Relaxed structures: P63/mmc AuSn(10-10) on Fd-3m MgAl2O4(100)

4 cells of AuSn(10-10) on 3 of MgAl2O4(100), with [0001] along [011]; the film is strained by +2.1% and −1.4% in the plane and −0.2% along its normal. The learned potential PET-MAD placed the film on the substrate, for up to three pairs of terminations. DFT then relaxed up to 6 Å on each side of the interface, with the rest of the substrate held and the rest of the film rigid, and the same atoms of each slab alone.

The strained slab of P63/mmc AuSn(10-10) alone (32 Au and 32 Sn atoms), relaxed in r2SCAN+rVV10:
64
Lattice="5.7005 0 0 0 17.1015 0 0 0 26.88" pbc="T T F"
Sn 3.947 7.315 6.75
Sn 3.947 11.59 6.749
Sn 3.948 15.865 6.75
Sn 3.946 3.039 6.75
Au 2.512 0.896 7.939
Au 5.379 0.9 7.941
Au 2.512 5.174 7.938
Au 5.38 5.174 7.941
Au 2.512 9.45 7.939
Au 5.38 9.449 7.94
Au 2.511 13.724 7.94
Au 5.379 13.724 7.941
Sn 1.097 3.032 9.05
Sn 1.096 7.308 9.05
Sn 1.095 11.583 9.051
Sn 1.095 15.858 9.051
Sn 3.944 0.835 10.37
Sn 3.945 5.11 10.37
Sn 3.945 9.386 10.37
Sn 3.944 13.661 10.37
Au 2.509 2.97 11.579
Au 5.381 2.969 11.578
Au 2.509 7.245 11.579
Au 5.381 7.245 11.578
Au 2.509 11.52 11.579
Au 5.381 11.521 11.578
Au 2.508 15.796 11.579
Au 5.381 15.796 11.578
Sn 1.094 0.826 12.816
Sn 1.094 5.102 12.816
Sn 1.094 9.377 12.816
Sn 1.094 13.652 12.816
Sn 3.944 2.962 14.042
Sn 3.944 7.237 14.042
Sn 3.944 11.512 14.042
Sn 3.944 15.788 14.042
Au 2.522 0.826 15.301
Au 5.373 0.825 15.301
Au 2.522 5.101 15.301
Au 5.373 5.101 15.301
Au 2.522 9.377 15.301
Au 5.373 9.376 15.301
Au 2.522 13.652 15.301
Au 5.373 13.652 15.301
Sn 1.095 2.964 16.479
Sn 1.095 7.24 16.479
Sn 1.095 11.515 16.479
Sn 1.095 15.79 16.479
Sn 3.949 0.842 17.817
Sn 3.949 5.118 17.817
Sn 3.949 9.393 17.817
Sn 3.949 13.668 17.817
Au 2.532 2.983 18.94
Au 5.359 2.98 18.944
Au 2.532 7.258 18.94
Au 5.359 7.255 18.944
Au 2.532 11.534 18.94
Au 5.359 11.53 18.944
Au 2.532 15.809 18.94
Au 5.359 15.806 18.944
Sn 1.096 0.845 20.102
Sn 1.096 5.12 20.102
Sn 1.096 9.396 20.102
Sn 1.096 13.671 20.102
